Relaxed structures from a DFT study of As on Al's site at the inversion domain boundary of the type IDB* on (10-10) in AlN (P63mc)

They can include metastable forms and reference structures, such as a clean host or a free molecule. Learned potentials proposed many of the starting structures, and made any amorphous part.

A guest at one site (Al167AsN168), relaxed in r2SCAN:
336
Lattice="9.3213 0 0 0 9.9579 0 0 0 37.7299" pbc="T T T"
N 3.137 3.029 0.842
N 9.291 3.029 0.842
Al 3.133 4.915 0.822
Al 9.295 4.915 0.822
N 6.214 3.039 0.852
Al 6.214 4.944 0.858
N 0.019 8.028 0.875
N 3.087 8.028 0.875
N 6.214 8.014 0.871
Al 3.108 9.928 0.866
Al 6.214 9.909 0.863
Al 9.319 9.928 0.866
N 1.553 5.411 1.627
Al 1.553 7.3 1.729
N 4.66 0.541 1.764
N 7.768 0.541 1.764
N 1.553 0.679 1.768
Al 4.669 2.443 1.752
Al 7.759 2.443 1.752
Al 1.553 2.601 1.771
N 4.659 5.533 1.757
N 7.768 5.533 1.757
Al 4.649 7.432 1.769
Al 7.779 7.432 1.768
N 4.686 3.028 3.537
N 7.741 3.028 3.537
N 1.553 3.161 3.554
Al 4.693 4.916 3.552
Al 7.735 4.916 3.552
Al 1.553 5.187 3.557
N 1.553 7.22 3.553
N 4.64 8.03 3.568
N 7.788 8.03 3.568
As 1.553 9.917 3.563
Al 4.659 9.929 3.556
Al 7.769 9.929 3.556
Al 6.214 2.438 4.45
Al 0.012 2.602 4.444
Al 3.094 2.602 4.444
Al 6.214 7.434 4.448
N 6.214 0.54 4.461
N 0.003 0.682 4.455
N 3.103 0.682 4.455
N 3.212 5.408 4.523
N 9.215 5.408 4.523
N 6.214 5.541 4.453
Al 3.132 7.296 4.463
Al 9.295 7.296 4.463
N 6.214 3.048 6.243
N 3.108 8.034 6.221
N 6.214 8.022 6.249
N 9.32 8.034 6.221
N 0.001 3.037 6.285
N 3.106 3.037 6.285
Al 3.123 4.913 6.301
Al 6.214 4.945 6.256
Al 9.304 4.913 6.301
Al 0.002 9.924 6.261
Al 3.105 9.924 6.261
Al 6.214 9.906 6.262
N 1.553 0.53 7.125
N 4.66 0.537 7.118
N 7.767 0.537 7.118
Al 1.553 2.451 7.13
Al 4.665 2.459 7.121
Al 7.762 2.459 7.121
N 1.553 5.528 7.124
N 4.672 5.522 7.147
N 7.756 5.522 7.147
Al 1.553 7.445 7.1
Al 4.658 7.439 7.117
Al 7.77 7.439 7.117
Al 1.553 0.634 9.01
Al 4.66 0.638 9.005
Al 7.768 0.638 9.005
N 1.553 2.552 9.007
N 4.663 2.556 9.001
N 7.765 2.556 9.001
Al 1.553 5.629 9.003
Al 4.665 5.626 9.016
Al 7.763 5.626 9.016
N 1.553 7.549 8.989
N 4.659 7.548 8.999
N 7.768 7.548 8.999
N 3.108 0.055 9.874
N 6.214 0.056 9.872
N 9.32 0.055 9.874
Al 3.108 3.144 9.863
Al 6.214 3.144 9.866
Al 9.32 3.144 9.863
N 0.001 5.036 9.873
N 3.106 5.036 9.874
N 6.214 5.035 9.886
Al 0.001 8.124 9.863
Al 3.105 8.124 9.863
Al 6.214 8.126 9.864
Al -0.001 0.656 11.67
Al 3.107 0.656 11.67
Al 6.214 0.656 11.669
N 3.108 2.553 11.664
N 6.214 2.552 11.666
N 9.32 2.553 11.664
Al 0 5.633 11.67
Al 3.106 5.633 11.67
Al 6.214 5.635 11.676
N 0.001 7.531 11.663
N 3.106 7.531 11.663
N 6.214 7.532 11.664
N 1.553 0.063 12.56
N 4.66 0.063 12.56
N 7.767 0.063 12.56
Al 1.553 3.141 12.558
Al 4.66 3.141 12.56
Al 7.767 3.141 12.56
N 1.553 5.041 12.561
N 4.659 5.042 12.563
N 7.769 5.042 12.563
Al 1.553 8.12 12.558
Al 4.66 8.12 12.558
Al 7.768 8.12 12.558
Al 1.553 0.653 14.354
Al 4.66 0.653 14.354
Al 7.767 0.653 14.354
N 1.553 2.552 14.354
N 4.66 2.552 14.354
N 7.767 2.552 14.354
Al 1.553 5.632 14.355
Al 4.66 5.632 14.356
Al 7.768 5.632 14.356
N 1.553 7.531 14.353
N 4.66 7.531 14.353
N 7.768 7.531 14.353
N 0 0.063 15.249
N 3.107 0.063 15.249
N 6.214 0.062 15.249
Al 0 3.141 15.25
Al 3.107 3.141 15.25
Al 6.214 3.142 15.25
Al 0 8.121 15.249
Al 3.107 8.121 15.249
Al 6.214 8.121 15.249
N 0 5.041 15.251
N 3.106 5.041 15.251
N 6.214 5.042 15.25
Al 0 0.652 17.043
Al 3.107 0.652 17.043
Al 6.214 0.652 17.043
N 0 2.552 17.043
N 3.107 2.552 17.043
N 6.214 2.552 17.043
Al 0 5.631 17.044
Al 3.107 5.631 17.044
Al 6.214 5.631 17.043
N 0 7.531 17.043
N 3.107 7.531 17.043
N 6.214 7.531 17.043
N 1.553 0.062 17.939
N 4.66 0.062 17.939
N 7.767 0.062 17.939
Al 1.553 3.141 17.939
Al 4.66 3.141 17.939
Al 7.767 3.141 17.939
N 1.553 5.041 17.939
N 4.66 5.041 17.939
N 7.767 5.041 17.939
Al 1.553 8.12 17.939
Al 4.66 8.12 17.939
Al 7.767 8.12 17.939
Al 1.553 0.652 19.732
Al 4.66 0.652 19.732
Al 7.767 0.652 19.732
N 1.553 2.551 19.732
N 4.66 2.551 19.732
N 7.767 2.551 19.732
Al 1.553 5.631 19.733
Al 4.66 5.63 19.733
Al 7.767 5.631 19.733
N 1.553 7.53 19.732
N 4.66 7.53 19.732
N 7.767 7.53 19.732
N 0 0.062 20.628
N 3.107 0.062 20.628
N 6.214 0.062 20.628
Al 0 3.141 20.627
Al 3.107 3.141 20.627
Al 6.214 3.141 20.627
N 0 5.041 20.628
N 3.107 5.041 20.628
N 6.214 5.041 20.628
Al 0 8.12 20.627
Al 3.107 8.12 20.627
Al 6.214 8.12 20.627
Al 0 0.65 22.423
Al 3.107 0.65 22.423
Al 6.214 0.65 22.423
N 0 2.551 22.421
N 3.107 2.551 22.421
N 6.214 2.551 22.421
Al 0 5.629 22.423
Al 3.107 5.629 22.423
Al 6.214 5.629 22.423
N 0 7.53 22.421
N 3.107 7.53 22.421
N 6.214 7.53 22.421
N 1.553 0.062 23.317
N 4.66 0.062 23.317
N 7.767 0.062 23.317
Al 1.553 3.143 23.312
Al 4.66 3.143 23.312
Al 7.767 3.143 23.312
N 1.553 5.041 23.317
N 4.66 5.041 23.317
N 7.767 5.041 23.317
Al 1.553 8.122 23.312
Al 4.66 8.122 23.312
Al 7.767 8.122 23.312
Al 1.553 0.654 25.118
Al 4.66 0.654 25.118
Al 7.767 0.654 25.118
N 1.553 2.543 25.107
N 4.66 2.543 25.107
N 7.767 2.543 25.107
Al 1.553 5.633 25.117
Al 4.66 5.633 25.117
Al 7.767 5.633 25.117
N 1.553 7.523 25.108
N 4.66 7.523 25.108
N 7.767 7.523 25.108
N 0 0.071 25.981
N 3.107 0.071 25.981
N 6.214 0.071 25.981
Al 0 3.129 25.975
Al 3.107 3.129 25.975
Al 6.214 3.129 25.975
N 0 5.049 25.98
N 3.107 5.049 25.98
N 6.214 5.049 25.98
Al 0 8.108 25.976
Al 3.107 8.108 25.976
Al 6.214 8.108 25.976
N 0 3.03 27.854
N 3.107 3.03 27.854
N 6.214 3.03 27.855
Al 0 4.951 27.86
Al 3.107 4.951 27.86
Al 6.214 4.951 27.86
N 0 8.009 27.856
N 3.107 8.009 27.856
N 6.214 8.009 27.856
Al 0 9.93 27.861
Al 3.107 9.93 27.861
Al 6.214 9.929 27.861
N 1.553 0.557 28.729
N 4.66 0.557 28.729
N 7.767 0.557 28.729
Al 1.553 2.447 28.718
Al 4.66 2.447 28.718
Al 7.768 2.447 28.718
N 1.553 5.536 28.728
N 4.66 5.536 28.727
N 7.768 5.536 28.727
Al 1.553 7.426 28.719
Al 4.66 7.426 28.719
Al 7.767 7.426 28.719
N 1.553 3.039 30.518
N 4.66 3.039 30.517
N 7.768 3.039 30.517
Al 1.553 4.936 30.523
Al 4.66 4.936 30.522
Al 7.768 4.936 30.522
N 1.553 8.018 30.52
N 4.66 8.018 30.52
N 7.768 8.018 30.52
Al 1.553 9.915 30.525
Al 4.66 9.915 30.525
Al 7.768 9.915 30.525
N 0 0.55 31.417
N 3.107 0.55 31.417
N 6.214 0.549 31.416
Al 0 2.451 31.413
Al 3.106 2.451 31.412
Al 6.214 2.45 31.411
N 0 5.529 31.413
N 3.107 5.529 31.413
N 6.214 5.529 31.41
Al -0.001 7.43 31.415
Al 3.107 7.43 31.415
Al 6.214 7.43 31.414
N 0 3.039 33.207
N 3.107 3.039 33.207
N 6.214 3.038 33.204
Al -0.001 4.939 33.207
Al 3.107 4.939 33.207
Al 6.214 4.938 33.201
N 0 8.018 33.211
N 3.107 8.018 33.211
N 6.214 8.019 33.21
Al 0 9.917 33.211
Al 3.106 9.917 33.211
Al 6.214 9.917 33.211
N 4.66 0.548 34.108
N 7.768 0.548 34.108
N 1.553 0.55 34.108
Al 4.661 2.448 34.1
Al 7.767 2.449 34.1
Al 1.553 2.452 34.105
N 1.553 5.527 34.101
N 4.664 5.529 34.096
N 7.764 5.529 34.096
Al 1.553 7.426 34.106
Al 4.661 7.429 34.107
Al 7.767 7.429 34.107
N 1.553 3.039 35.899
N 4.662 3.036 35.891
N 7.766 3.036 35.891
Al 1.553 4.943 35.898
Al 4.666 4.938 35.886
Al 7.762 4.938 35.886
N 1.553 8.016 35.9
N 4.662 8.02 35.904
N 7.766 8.02 35.904
Al 1.553 9.913 35.898
Al 4.661 9.917 35.902
Al 7.767 9.917 35.902
N 0.005 0.545 36.803
N 3.102 0.545 36.803
N 6.214 0.549 36.802
Al 3.109 2.445 36.789
Al 9.319 2.445 36.789
Al 6.214 2.451 36.792
N 3.12 5.534 36.771
N 6.214 5.527 36.791
N 9.307 5.534 36.771
Al -0.001 7.432 36.8
Al 3.107 7.432 36.8
Al 6.214 7.426 36.802

A guest at one site (Al167AsN168), relaxed in r2SCAN:
336
Lattice="9.3213 0 0 0 9.9579 0 0 0 37.7299" pbc="T T T"
N 3.141 3.098 0.837
N 9.285 3.098 0.837
Al 3.12 4.972 0.849
Al 9.306 4.972 0.849
Al 3.118 9.95 0.764
Al 9.308 9.95 0.764
N 6.213 3.047 0.861
Al 6.213 4.95 0.86
N 0 8.037 0.862
N 3.104 8.038 0.862
N 6.213 8.037 0.863
Al 6.213 9.937 0.85
N 1.552 0.723 1.301
Al 1.552 2.5 1.663
Al 4.654 2.461 1.748
Al 7.772 2.461 1.748
Al 1.552 7.43 1.746
N 4.648 0.555 1.76
N 7.778 0.555 1.76
N 1.552 5.534 1.762
N 4.666 5.549 1.77
N 7.76 5.549 1.77
Al 4.659 7.446 1.758
Al 7.767 7.446 1.757
N 1.552 3.001 3.534
N 4.663 3.03 3.557
N 7.763 3.03 3.557
Al 1.552 4.926 3.553
Al 4.667 4.93 3.554
Al 7.759 4.93 3.554
N 1.552 7.897 3.621
N 4.653 8.013 3.569
N 7.773 8.013 3.569
As 1.553 9.923 3.553
Al 4.674 9.911 3.554
Al 7.752 9.911 3.554
N 6.213 0.537 4.465
Al 6.213 2.435 4.451
Al 3.112 2.464 4.46
Al 9.314 2.464 4.46
N 3.114 5.486 4.471
N 6.213 5.519 4.465
N 9.312 5.486 4.471
Al 3.134 7.374 4.488
Al 6.213 7.417 4.455
Al 9.292 7.374 4.488
N 3.18 0.553 4.569
N 9.247 0.553 4.569
N 0.001 3.029 6.267
N 3.104 3.029 6.267
N 6.213 3.026 6.255
Al 3.108 4.914 6.278
Al 6.213 4.918 6.265
Al 9.318 4.914 6.278
N 3.111 7.999 6.273
N 6.213 8.009 6.257
N 9.315 7.999 6.273
Al 3.122 9.883 6.336
Al 6.213 9.9 6.272
Al 9.304 9.883 6.336
Al 1.552 2.441 7.135
Al 4.662 2.441 7.133
Al 7.764 2.441 7.133
N 1.552 5.501 7.138
N 4.663 5.501 7.138
N 7.763 5.501 7.138
Al 1.552 7.415 7.135
Al 4.668 7.418 7.137
Al 7.758 7.418 7.137
N 1.552 0.516 7.157
N 4.674 0.52 7.166
N 7.752 0.52 7.165
Al 1.552 0.63 9.035
Al 4.666 0.632 9.037
Al 7.76 0.632 9.037
N 1.552 2.548 9.015
N 4.66 2.551 9.015
N 7.766 2.551 9.014
Al 1.552 5.604 9.02
Al 4.661 5.602 9.02
Al 7.765 5.602 9.02
N 1.552 7.525 9.013
N 4.662 7.523 9.014
N 7.764 7.523 9.014
N 3.108 0.042 9.892
N 6.213 0.041 9.903
N 9.318 0.042 9.892
Al 3.106 3.133 9.878
Al 6.213 3.134 9.88
Al 9.32 3.133 9.878
N 3.106 5.021 9.886
N 6.213 5.022 9.889
N 9.32 5.021 9.886
Al 3.107 8.109 9.877
Al 6.213 8.109 9.881
Al 9.319 8.109 9.877
Al 3.106 0.643 11.688
Al 6.213 0.644 11.693
Al 9.32 0.643 11.688
N 3.106 2.541 11.677
N 6.213 2.541 11.679
N 9.32 2.541 11.677
Al 3.106 5.623 11.682
Al 6.213 5.623 11.684
Al 9.32 5.623 11.682
N 3.106 7.519 11.676
N 6.213 7.519 11.679
N 9.32 7.519 11.676
N 1.552 0.051 12.573
N 4.659 0.051 12.576
N 7.767 0.051 12.576
Al 1.552 3.13 12.571
Al 4.659 3.13 12.572
Al 7.767 3.13 12.572
N 1.552 5.031 12.571
N 4.659 5.031 12.571
N 7.767 5.031 12.571
Al 1.552 8.109 12.571
Al 4.659 8.109 12.572
Al 7.767 8.109 12.572
Al 1.552 0.644 14.367
Al 4.659 0.644 14.369
Al 7.767 0.644 14.369
N 1.552 2.543 14.364
N 4.659 2.543 14.365
N 7.767 2.543 14.365
Al 1.552 5.623 14.365
Al 4.659 5.623 14.366
Al 7.767 5.623 14.366
N 1.552 7.522 14.363
N 4.659 7.522 14.365
N 7.767 7.522 14.365
N -0.001 0.054 15.26
N 3.105 0.054 15.26
N 6.213 0.054 15.26
Al 3.106 3.134 15.259
Al 6.213 3.134 15.26
Al 9.32 3.134 15.259
N 3.106 5.033 15.258
N 6.213 5.033 15.258
N 9.32 5.033 15.258
Al 3.106 8.112 15.259
Al 6.213 8.112 15.26
Al 9.32 8.112 15.259
Al 3.106 0.646 17.052
Al 6.213 0.646 17.052
Al 9.32 0.646 17.052
N 3.106 2.545 17.05
N 6.213 2.545 17.051
N 9.32 2.545 17.05
Al 3.106 5.625 17.051
Al 6.213 5.625 17.051
Al 9.32 5.625 17.051
N 3.106 7.524 17.05
N 6.213 7.524 17.05
N 9.32 7.524 17.05
N 1.552 0.057 17.945
N 4.659 0.057 17.945
N 7.767 0.057 17.945
Al 1.552 3.136 17.946
Al 4.659 3.136 17.946
Al 7.767 3.136 17.946
N 1.552 5.036 17.944
N 4.659 5.036 17.944
N 7.767 5.036 17.944
Al 1.552 8.115 17.946
Al 4.659 8.115 17.946
Al 7.767 8.115 17.946
Al 1.552 0.648 19.738
Al 4.659 0.648 19.738
Al 7.766 0.648 19.738
N 1.552 2.548 19.737
N 4.659 2.548 19.737
N 7.766 2.548 19.737
Al 1.552 5.627 19.738
Al 4.659 5.627 19.738
Al 7.766 5.627 19.738
N 1.552 7.527 19.737
N 4.659 7.527 19.737
N 7.766 7.527 19.737
N 3.106 0.059 20.63
N 6.213 0.059 20.63
N 9.32 0.059 20.63
Al 3.106 3.139 20.631
Al 6.213 3.139 20.631
Al 9.32 3.139 20.631
N 3.106 5.038 20.63
N 6.213 5.038 20.63
N 9.32 5.038 20.63
Al 3.106 8.118 20.631
Al 6.213 8.118 20.631
Al 9.32 8.118 20.631
Al 3.106 0.65 22.425
Al 6.213 0.65 22.425
Al 9.32 0.65 22.425
N 3.106 2.55 22.423
N 6.213 2.55 22.423
N 9.32 2.55 22.423
Al 3.106 5.628 22.425
Al 6.213 5.628 22.425
Al 9.32 5.628 22.425
N 3.106 7.529 22.423
N 6.213 7.529 22.423
N 9.32 7.529 22.423
N 1.552 0.062 23.315
N 4.659 0.062 23.316
N 7.766 0.062 23.316
Al 1.552 3.144 23.313
Al 4.659 3.144 23.313
Al 7.766 3.144 23.313
N 1.552 5.041 23.316
N 4.659 5.041 23.316
N 7.766 5.041 23.316
Al 1.552 8.123 23.312
Al 4.659 8.123 23.313
Al 7.766 8.123 23.313
Al 1.552 0.656 25.115
Al 4.659 0.656 25.116
Al 7.767 0.656 25.116
N 1.552 2.545 25.106
N 4.659 2.545 25.106
N 7.767 2.545 25.106
Al 1.552 5.635 25.116
Al 4.659 5.635 25.116
Al 7.766 5.635 25.116
N 1.552 7.524 25.105
N 4.659 7.524 25.106
N 7.766 7.524 25.106
N 3.105 0.072 25.974
N 6.213 0.072 25.974
N 9.32 0.072 25.974
Al 3.106 3.133 25.973
Al 6.213 3.132 25.974
Al 9.32 3.133 25.973
N 3.106 5.052 25.977
N 6.213 5.052 25.977
N 9.32 5.052 25.977
Al 3.106 8.111 25.973
Al 6.213 8.111 25.973
Al 9.32 8.111 25.973
N -0.001 8.015 27.85
N 3.105 8.015 27.85
N -0.001 3.037 27.85
N 3.105 3.037 27.85
N 6.213 3.036 27.851
Al -0.001 4.956 27.857
Al 3.105 4.956 27.857
Al 6.213 4.956 27.857
N 6.213 8.015 27.85
Al 0 9.935 27.854
Al 3.105 9.935 27.854
Al 6.213 9.935 27.854
N 1.552 0.564 28.719
N 4.658 0.565 28.715
N 7.767 0.565 28.715
Al 1.552 2.454 28.714
Al 4.659 2.454 28.713
Al 7.767 2.454 28.713
N 1.552 5.543 28.723
N 4.659 5.543 28.722
N 7.767 5.543 28.722
Al 1.552 7.433 28.715
Al 4.659 7.432 28.713
Al 7.767 7.432 28.713
N 1.552 3.049 30.512
N 4.658 3.05 30.51
N 7.768 3.05 30.51
Al 1.552 4.946 30.52
Al 4.658 4.946 30.518
Al 7.767 4.946 30.518
N 1.552 8.028 30.512
N 4.658 8.027 30.51
N 7.767 8.027 30.51
Al 1.552 9.925 30.515
Al 4.657 9.924 30.51
Al 7.768 9.924 30.51
N 3.106 0.561 31.399
N 6.213 0.562 31.386
N 9.32 0.561 31.399
Al 3.106 2.462 31.406
Al 6.213 2.462 31.401
Al 9.32 2.462 31.406
N 3.106 5.54 31.409
N 6.213 5.539 31.405
N 9.32 5.54 31.409
Al 3.106 7.441 31.407
Al 6.213 7.438 31.402
Al 9.32 7.441 31.407
N 3.106 3.053 33.2
N 6.213 3.055 33.192
N 9.32 3.053 33.2
Al 3.105 4.952 33.204
Al 6.213 4.951 33.2
Al 9.32 4.952 33.204
N 3.106 8.032 33.201
N 6.213 8.028 33.193
N 9.319 8.032 33.201
Al 3.107 9.932 33.194
Al 6.213 9.928 33.173
Al 9.319 9.932 33.194
N 1.552 0.567 34.078
N 4.672 0.565 34.066
N 7.754 0.565 34.066
Al 1.552 2.464 34.096
Al 4.663 2.465 34.091
Al 7.763 2.465 34.091
N 1.552 5.545 34.101
N 4.661 5.542 34.097
N 7.765 5.542 34.097
Al 1.552 7.446 34.099
Al 4.661 7.439 34.093
Al 7.764 7.439 34.093
N 1.552 3.056 35.893
N 4.664 3.061 35.883
N 7.761 3.061 35.883
Al 1.552 4.956 35.896
Al 4.66 4.957 35.892
Al 7.766 4.956 35.892
N 1.552 8.044 35.892
N 4.668 8.028 35.887
N 7.758 8.028 35.887
Al 1.552 9.949 35.877
Al 4.684 9.928 35.85
Al 7.742 9.928 35.85
N 3.153 0.563 36.703
N 9.273 0.563 36.702
N 6.213 0.565 36.784
Al 3.112 2.459 36.781
Al 6.213 2.469 36.784
Al 9.314 2.459 36.781
N 6.213 5.543 36.8
N 3.107 5.559 36.787
N 9.319 5.559 36.787
Al 6.213 7.441 36.792
Al 3.107 7.455 36.783
Al 9.319 7.455 36.783

A guest at one site (Al167AsN168), relaxed in r2SCAN:
336
Lattice="9.3213 0 0 0 9.9579 0 0 0 37.7299" pbc="T T T"
N 3.133 3.032 0.846
N 6.189 3.032 0.846
N 0 3.165 0.863
Al 3.14 4.919 0.86
Al 6.182 4.919 0.86
Al 0 5.191 0.864
N 0 7.223 0.861
N 3.087 8.034 0.876
N 6.235 8.034 0.876
As 0 9.919 0.868
Al 3.107 9.932 0.863
Al 6.215 9.932 0.863
N 4.661 0.545 1.769
N 1.551 0.685 1.762
N 7.771 0.685 1.762
Al 4.661 2.445 1.764
Al 1.541 2.606 1.758
Al 7.781 2.606 1.758
N 1.66 5.414 1.832
N 7.662 5.414 1.832
N 4.661 5.545 1.762
Al 1.579 7.303 1.776
Al 7.743 7.303 1.776
Al 4.661 7.439 1.761
N 1.554 8.031 3.533
N 7.768 8.031 3.533
N 1.553 3.034 3.597
N 4.661 3.045 3.558
N 7.769 3.034 3.597
Al 1.571 4.92 3.604
Al 7.751 4.92 3.604
Al 4.661 4.953 3.561
N 4.661 8.019 3.559
Al 1.551 9.933 3.562
Al 4.661 9.914 3.564
Al 7.77 9.933 3.562
Al 0 7.433 4.435
Al 3.105 7.43 4.45
Al 6.217 7.43 4.45
N 0 0.545 4.455
N 3.107 0.549 4.45
N 6.214 0.549 4.45
Al 0 2.443 4.466
Al 3.112 2.448 4.457
Al 6.21 2.448 4.457
N 0 5.537 4.463
N 3.118 5.537 4.484
N 6.204 5.537 4.484
N 0 8.026 6.24
N 3.106 8.03 6.247
N 6.216 8.03 6.247
N 0 3.05 6.258
N 3.111 3.047 6.255
N 6.211 3.047 6.255
Al 0 4.942 6.264
Al 3.113 4.939 6.272
Al 6.209 4.939 6.272
Al 0 9.914 6.26
Al 3.106 9.918 6.258
Al 6.216 9.918 6.258
N 1.553 0.544 7.121
N 4.661 0.542 7.121
N 7.769 0.544 7.121
Al 1.555 2.466 7.121
Al 4.661 2.463 7.123
Al 7.767 2.466 7.121
N 1.554 5.521 7.128
N 4.661 5.523 7.139
N 7.768 5.521 7.128
Al 1.553 7.441 7.115
Al 4.661 7.443 7.117
Al 7.769 7.441 7.115
Al 1.554 0.642 9.003
Al 4.661 0.64 9.003
Al 7.768 0.642 9.003
N 1.554 2.562 9
N 4.661 2.56 9.001
N 7.767 2.562 9
Al 1.554 5.623 9.006
Al 4.661 5.626 9.012
Al 7.768 5.623 9.006
N 1.553 7.543 8.996
N 4.661 7.546 8.999
N 7.768 7.543 8.996
N 0 0.057 9.871
N 3.107 0.057 9.872
N 6.215 0.057 9.872
Al 0 3.146 9.862
Al 3.108 3.146 9.864
Al 6.214 3.146 9.864
N 0 5.036 9.874
N 3.107 5.036 9.875
N 6.215 5.036 9.875
Al 0 8.125 9.861
Al 3.106 8.126 9.862
Al 6.215 8.126 9.862
Al 0 0.657 11.667
Al 3.107 0.657 11.668
Al 6.215 0.657 11.668
N 0 2.554 11.663
N 3.107 2.554 11.664
N 6.215 2.554 11.664
Al 0 5.636 11.669
Al 3.107 5.636 11.67
Al 6.215 5.636 11.67
N 0 7.533 11.662
N 3.107 7.533 11.662
N 6.215 7.533 11.662
N 1.554 0.064 12.558
N 4.661 0.064 12.558
N 7.768 0.064 12.558
Al 1.554 3.142 12.558
Al 4.661 3.142 12.558
Al 7.768 3.142 12.558
N 1.553 5.043 12.56
N 4.661 5.043 12.56
N 7.768 5.043 12.56
Al 1.554 8.121 12.557
Al 4.661 8.121 12.557
Al 7.768 8.121 12.557
Al 1.554 0.654 14.352
Al 4.661 0.654 14.352
Al 7.768 0.654 14.352
N 1.554 2.554 14.352
N 4.661 2.554 14.352
N 7.768 2.554 14.352
Al 1.554 5.633 14.353
Al 4.661 5.633 14.353
Al 7.768 5.633 14.353
N 1.554 7.533 14.352
N 4.661 7.533 14.352
N 7.768 7.533 14.352
N 0 0.064 15.248
N 3.107 0.064 15.248
N 6.214 0.064 15.248
Al 0 3.143 15.248
Al 3.107 3.143 15.248
Al 6.215 3.143 15.248
N 0 5.043 15.249
N 3.107 5.043 15.248
N 6.215 5.043 15.248
Al 0 8.122 15.248
Al 3.107 8.122 15.248
Al 6.214 8.122 15.247
Al 0 0.654 17.041
Al 3.107 0.654 17.041
Al 6.214 0.654 17.041
N 0 2.554 17.041
N 3.107 2.554 17.041
N 6.214 2.554 17.041
Al 0 5.633 17.042
Al 3.107 5.633 17.041
Al 6.214 5.633 17.041
N 0 7.533 17.041
N 3.107 7.533 17.041
N 6.214 7.533 17.041
N 1.554 0.064 17.937
N 4.661 0.064 17.937
N 7.768 0.064 17.937
Al 1.554 3.143 17.937
Al 4.661 3.143 17.937
Al 7.768 3.143 17.937
N 1.554 5.043 17.937
N 4.661 5.043 17.937
N 7.768 5.043 17.937
Al 1.554 8.122 17.937
Al 4.661 8.122 17.937
Al 7.768 8.122 17.937
Al 1.554 0.654 19.731
Al 4.661 0.654 19.731
Al 7.768 0.654 19.731
N 1.554 2.553 19.73
N 4.661 2.553 19.73
N 7.768 2.553 19.73
Al 1.554 5.633 19.731
Al 4.661 5.633 19.731
Al 7.768 5.633 19.731
N 1.554 7.532 19.73
N 4.661 7.532 19.73
N 7.768 7.532 19.73
N 0 0.064 20.626
N 3.107 0.064 20.626
N 6.214 0.064 20.626
Al 0 3.143 20.625
Al 3.107 3.143 20.625
Al 6.214 3.143 20.625
N 0 5.043 20.626
N 3.107 5.043 20.626
N 6.214 5.043 20.626
Al 0 8.122 20.626
Al 3.107 8.122 20.626
Al 6.214 8.122 20.626
Al 0 0.652 22.421
Al 3.107 0.652 22.421
Al 6.214 0.652 22.421
N 0 2.553 22.419
N 3.107 2.553 22.419
N 6.214 2.553 22.419
Al 0 5.631 22.421
Al 3.107 5.631 22.421
Al 6.214 5.631 22.421
N 0 7.532 22.42
N 3.107 7.532 22.42
N 6.214 7.532 22.42
N 1.554 0.064 23.316
N 4.661 0.064 23.316
N 7.768 0.064 23.316
Al 1.554 3.146 23.31
Al 4.661 3.146 23.31
Al 7.768 3.146 23.31
N 1.554 5.043 23.315
N 4.661 5.043 23.315
N 7.768 5.043 23.315
Al 1.554 8.125 23.31
Al 4.661 8.125 23.31
Al 7.768 8.125 23.31
Al 1.554 0.656 25.116
Al 4.661 0.656 25.116
Al 7.768 0.656 25.116
N 1.554 2.546 25.105
N 4.661 2.546 25.105
N 7.768 2.546 25.105
Al 1.554 5.635 25.115
Al 4.661 5.635 25.115
Al 7.768 5.635 25.115
N 1.554 7.525 25.106
N 4.661 7.525 25.106
N 7.768 7.525 25.106
N 0 0.073 25.98
N 3.107 0.073 25.98
N 6.214 0.073 25.98
Al 0 3.131 25.973
Al 3.107 3.131 25.972
Al 6.215 3.131 25.972
N 0 5.052 25.978
N 3.107 5.052 25.977
N 6.215 5.052 25.977
Al 0 8.11 25.975
Al 3.107 8.111 25.974
Al 6.214 8.111 25.974
N 0 3.033 27.852
N 3.107 3.033 27.852
N 6.215 3.033 27.852
Al 0 4.953 27.858
Al 3.107 4.954 27.856
Al 6.215 4.954 27.856
N 0 8.012 27.855
N 3.107 8.012 27.855
N 6.215 8.012 27.855
Al 0 9.932 27.86
Al 3.107 9.932 27.86
Al 6.215 9.932 27.86
N 1.554 0.56 28.729
N 4.661 0.559 28.728
N 7.768 0.56 28.729
Al 1.554 2.45 28.716
Al 4.661 2.449 28.714
Al 7.768 2.45 28.716
N 1.554 5.539 28.725
N 4.661 5.54 28.721
N 7.768 5.539 28.725
Al 1.554 7.429 28.718
Al 4.661 7.429 28.718
Al 7.768 7.429 28.718
N 1.554 3.042 30.516
N 4.661 3.041 30.513
N 7.768 3.042 30.516
Al 1.554 4.939 30.52
Al 4.661 4.939 30.514
Al 7.768 4.939 30.52
N 1.554 8.021 30.519
N 4.661 8.022 30.519
N 7.768 8.021 30.519
Al 1.554 9.918 30.524
Al 4.661 9.918 30.525
Al 7.768 9.918 30.524
N 0 0.554 31.416
N 3.107 0.552 31.417
N 6.215 0.552 31.417
Al 0 2.456 31.412
Al 3.108 2.453 31.408
Al 6.214 2.453 31.408
N 0 5.531 31.41
N 3.111 5.533 31.405
N 6.211 5.533 31.405
Al 0 7.43 31.413
Al 3.108 7.433 31.415
Al 6.214 7.433 31.415
N 0 3.043 33.208
N 3.109 3.039 33.2
N 6.213 3.039 33.2
Al 0 4.946 33.207
Al 3.113 4.941 33.195
Al 6.209 4.941 33.195
N 0 8.02 33.209
N 3.109 8.024 33.213
N 6.213 8.024 33.213
Al 0 9.916 33.207
Al 3.108 9.92 33.212
Al 6.214 9.92 33.212
N 1.549 0.548 34.111
N 7.773 0.548 34.111
N 4.661 0.552 34.111
Al 1.556 2.449 34.098
Al 7.766 2.449 34.098
Al 4.661 2.454 34.101
N 1.567 5.538 34.08
N 4.661 5.53 34.1
N 7.754 5.538 34.08
Al 1.554 7.435 34.108
Al 4.661 7.43 34.111
Al 7.768 7.435 34.108
N 1.584 3.033 35.88
N 4.661 3.042 35.891
N 7.738 3.033 35.88
Al 1.58 4.918 35.861
Al 4.661 4.947 35.897
Al 7.742 4.918 35.861
N 1.534 8.031 35.914
N 4.661 8.018 35.91
N 7.788 8.031 35.914
Al 1.556 9.931 35.904
Al 4.661 9.913 35.901
Al 7.766 9.931 35.904
N 0 5.414 36.665
N 3.107 0.545 36.802
N 6.214 0.545 36.802
N 0 0.683 36.807
Al 3.116 2.447 36.792
Al 6.206 2.447 36.792
Al 0 2.606 36.811
N 3.106 5.536 36.797
N 6.215 5.536 36.796
Al 0 7.303 36.768
Al 3.096 7.436 36.808
Al 6.226 7.436 36.808
